Relaxed structures: I4/m Zr5Te4(110) on Fm-3m TiC(100)

4 cells of Zr5Te4(110) on 12 of TiC(100), with [1-13] along [011]; the film is strained by −0.5% and −4.6% in the plane and +2.5% along its normal. The learned potential PET-MAD placed the film on the substrate, for up to three pairs of terminations. DFT then relaxed up to 6 Å on each side of the interface, with the rest of the substrate held and the rest of the film rigid, and the same atoms of each slab alone.

The interface (72 C, 32 Te, 72 Ti and 40 Zr atoms), relaxed in r2SCAN+rVV10:
216
Lattice="9.1767 0 0 0 12.2356 0 0 0 40.32" pbc="T T F"
C -0.001 0 6.932
C 3.058 0 6.932
C 6.117 0 6.932
C -0.001 3.059 6.932
C 3.058 3.059 6.932
C 6.117 3.059 6.932
C -0.001 6.118 6.932
C 3.058 6.118 6.932
C 6.117 6.118 6.932
C -0.001 9.177 6.932
C 3.058 9.177 6.932
C 6.117 9.177 6.932
Ti 1.528 1.53 7.033
Ti 4.587 1.53 7.033
Ti 7.646 1.53 7.033
Ti 1.528 4.589 7.033
Ti 4.587 4.589 7.033
Ti 7.646 4.589 7.033
Ti 1.528 7.648 7.033
Ti 4.587 7.648 7.033
Ti 7.646 7.648 7.033
Ti 1.528 10.707 7.033
Ti 4.587 10.707 7.033
Ti 7.646 10.707 7.033
Ti 3.058 0.002 9.122
Ti 6.117 0.002 9.122
Ti 9.176 0.002 9.122
C 1.528 1.529 9.105
C 4.587 1.529 9.105
C 7.645 1.529 9.105
Ti 3.058 3.061 9.122
Ti 6.117 3.061 9.122
Ti 9.176 3.061 9.122
C 1.528 4.588 9.105
C 4.587 4.588 9.105
C 7.645 4.588 9.105
Ti 3.058 6.12 9.122
Ti 6.117 6.12 9.122
Ti 9.176 6.12 9.122
C 1.528 7.647 9.105
C 4.587 7.647 9.105
C 7.645 7.647 9.105
Ti 3.058 9.178 9.122
Ti 6.117 9.178 9.122
Ti 9.176 9.178 9.122
C 1.528 10.706 9.105
C 4.587 10.706 9.105
C 7.645 10.706 9.105
C 0 -0.001 11.259
C 3.058 -0.001 11.259
C 6.117 -0.001 11.259
Ti 1.528 1.532 11.266
Ti 4.587 1.532 11.266
Ti 7.646 1.532 11.266
C 0 3.058 11.259
C 3.058 3.058 11.259
C 6.117 3.058 11.259
Ti 1.528 4.591 11.266
Ti 4.587 4.591 11.266
Ti 7.646 4.591 11.266
C 0 6.117 11.259
C 3.058 6.117 11.259
C 6.117 6.117 11.259
Ti 1.528 7.649 11.266
Ti 4.587 7.649 11.266
Ti 7.646 7.649 11.266
C 0 9.176 11.259
C 3.058 9.176 11.259
C 6.117 9.176 11.259
Ti 1.528 10.708 11.266
Ti 4.587 10.708 11.266
Ti 7.646 10.708 11.266
C 1.528 1.524 13.427
C 4.59 1.53 13.432
C 7.644 1.525 13.44
Ti 3.056 3.056 13.421
Ti 6.116 3.057 13.42
Ti 9.173 3.057 13.416
C 1.524 4.581 13.445
C 4.587 4.583 13.43
C 7.653 4.588 13.441
Ti 0 6.108 13.42
Ti 3.058 6.112 13.419
Ti 6.12 6.111 13.421
C 1.534 7.644 13.44
C 4.585 7.636 13.437
C 7.646 7.641 13.428
Ti 0.004 9.17 13.417
Ti 3.058 9.167 13.41
Ti 6.122 9.169 13.414
C 1.53 10.703 13.423
C 4.588 10.701 13.437
C 7.645 10.698 13.425
Ti 0 12.232 13.416
Ti 3.057 12.233 13.413
Ti 6.118 12.231 13.407
Ti 7.64 1.519 15.546
Ti 1.537 10.695 15.548
Ti 4.588 10.693 15.531
Ti 7.646 10.697 15.548
Ti 1.524 1.522 15.555
Ti 4.591 1.518 15.557
C 9.165 3.039 15.611
C 3.046 3.053 15.603
C 6.131 3.054 15.605
Ti 1.518 4.578 15.569
Ti 4.587 4.578 15.561
Ti 7.654 4.573 15.581
C 0.013 6.116 15.609
C 3.047 6.098 15.613
C 6.122 6.103 15.605
Ti 1.533 7.63 15.561
Ti 4.585 7.64 15.558
Ti 7.657 7.635 15.555
C 0.011 9.16 15.591
C 3.07 9.168 15.604
C 6.106 9.166 15.597
C 3.074 12.223 15.594
C 6.114 12.219 15.601
C 9.163 12.233 15.589
Ti 9.172 9.199 17.649
Ti 0.008 12.194 17.648
Ti 3.033 0.025 17.658
C 1.54 1.486 17.734
C 4.61 1.556 17.737
Ti 0.005 2.99 17.674
Ti 3.047 3.032 17.668
Ti 6.086 3.088 17.677
C 4.574 4.569 17.738
Ti 3.084 6.053 17.669
Ti 6.109 6.118 17.662
Ti 9.165 6.147 17.689
C 7.619 7.661 17.723
Ti 6.148 9.13 17.652
Ti 3.058 9.182 17.664
C 1.502 10.737 17.679
C 7.662 10.657 17.725
Ti 6.12 12.189 17.653
C 4.572 7.592 17.799
C 1.472 4.529 17.926
C 7.723 4.615 17.858
C 1.58 7.672 17.927
C 7.613 1.478 17.969
C 4.593 10.69 17.973
Zr 6.956 1.412 20.16
Zr 0.018 4.493 20.16
Zr 2.194 7.599 20.158
Zr 4.574 10.647 20.2
Te 6.284 4.202 20.545
Te 8.562 7.283 20.535
Te 4.013 1.202 20.61
Te 1.757 10.408 20.585
Te 0.431 1.758 21.159
Te 2.717 4.867 21.159
Te 4.941 7.91 21.193
Te 7.26 10.929 21.183
Zr 6.904 6.197 22.625
Zr 0.045 9.26 22.63
Zr 2.317 0.1 22.713
Zr 4.609 3.158 22.681
Zr 7.651 3.204 23.026
Zr 0.763 6.258 23.017
Zr 5.356 0.157 23.072
Zr 3.059 9.341 23.081
Zr 8.36 0.252 23.408
Zr 1.475 3.313 23.397
Zr 3.767 6.369 23.428
Zr 6.064 9.42 23.425
Te 7.992 7.767 24.848
Te 3.396 1.675 24.9
Te 5.706 4.728 24.869
Te 1.084 10.829 24.889
Zr 6.166 1.944 25.598
Te 9.032 2.148 25.596
Zr 8.46 5.003 25.598
Te 2.149 5.207 25.596
Zr 1.577 8.062 25.598
Te 4.444 8.266 25.596
Zr 3.872 11.121 25.598
Te 6.738 11.325 25.596
Te 5.191 2.668 28.252
Zr 8.057 2.881 28.252
Te 7.486 5.727 28.252
Zr 1.174 5.94 28.252
Te 0.603 8.786 28.252
Zr 3.469 8.999 28.252
Te 2.897 11.844 28.252
Zr 5.763 12.058 28.252
Te 8.503 0.127 29.031
Te 1.62 3.185 29.031
Te 3.914 6.244 29.031
Te 6.208 9.303 29.031
Zr 3.554 1.52 30.404
Zr 5.849 4.579 30.404
Zr 8.143 7.638 30.404
Zr 1.26 10.697 30.404
Zr 6.55 1.625 30.796
Zr 8.844 4.684 30.796
Zr 1.962 7.743 30.796
Zr 4.256 10.802 30.796
Zr 0.364 1.73 31.263
Zr 2.658 4.789 31.263
Zr 4.952 7.848 31.263
Zr 7.246 10.907 31.263
Te 2.283 0.074 32.653
Te 4.577 3.133 32.653
Te 6.872 6.192 32.653
Te 9.166 9.251 32.653
Zr 5.082 0.342 33.106
Zr 7.376 3.401 33.106
Zr 0.493 6.46 33.106
Zr 2.787 9.519 33.106
Te 7.902 0.591 33.42
Te 1.02 3.65 33.42
Te 3.314 6.708 33.42
Te 5.608 9.767 33.42

The strained slab of I4/m Zr5Te4(110) alone (32 Te and 40 Zr atoms), relaxed in r2SCAN+rVV10:
72
Lattice="9.1767 0 0 0 12.2356 0 0 0 26.88" pbc="T T F"
Te 3.981 1.116 6.969
Te 6.275 4.176 6.969
Te 8.569 7.234 6.969
Te 1.687 10.293 6.969
Zr 6.812 1.35 7.251
Zr 9.106 4.409 7.251
Zr 2.224 7.468 7.251
Zr 4.518 10.527 7.251
Te 0.414 1.623 7.705
Te 2.708 4.681 7.705
Te 5.002 7.74 7.705
Te 7.296 10.799 7.705
Zr 2.311 0.008 9.136
Zr 4.605 3.067 9.136
Zr 6.9 6.126 9.136
Zr 0.017 9.185 9.136
Zr 5.345 0.067 9.575
Zr 7.639 3.126 9.575
Zr 0.757 6.185 9.575
Zr 3.051 9.244 9.575
Zr 8.358 0.142 9.945
Zr 1.475 3.2 9.945
Zr 3.769 6.26 9.945
Zr 6.064 9.318 9.945
Te 3.393 1.573 11.365
Te 5.687 4.632 11.365
Te 7.981 7.691 11.365
Te 1.098 10.75 11.365
Zr 6.152 1.858 12.111
Te 9.018 2.062 12.109
Zr 8.447 4.917 12.111
Te 2.136 5.121 12.109
Zr 1.564 7.976 12.111
Te 4.43 8.18 12.109
Zr 3.858 11.035 12.111
Te 6.724 11.239 12.109
Te 5.178 2.582 14.765
Zr 8.043 2.795 14.765
Te 7.472 5.641 14.765
Zr 1.161 5.854 14.765
Te 0.59 8.699 14.765
Zr 3.455 8.913 14.765
Te 2.884 11.758 14.765
Zr 5.749 11.972 14.765
Te 8.489 0.04 15.544
Te 1.607 3.099 15.544
Te 3.901 6.158 15.544
Te 6.195 9.217 15.544
Zr 3.541 1.434 16.917
Zr 5.835 4.493 16.917
Zr 8.129 7.552 16.917
Zr 1.247 10.611 16.917
Zr 6.537 1.539 17.309
Zr 8.831 4.598 17.309
Zr 1.948 7.657 17.309
Zr 4.242 10.716 17.309
Zr 0.35 1.644 17.775
Zr 2.645 4.703 17.775
Zr 4.939 7.762 17.775
Zr 7.233 10.821 17.775
Te 4.564 3.047 19.165
Te 6.858 6.106 19.165
Te 9.152 9.165 19.165
Te 2.27 12.223 19.165
Zr 5.068 0.256 19.619
Zr 7.362 3.315 19.619
Zr 0.48 6.374 19.619
Zr 2.774 9.432 19.619
Te 7.889 0.504 19.933
Te 1.006 3.563 19.933
Te 3.301 6.622 19.933
Te 5.595 9.681 19.933
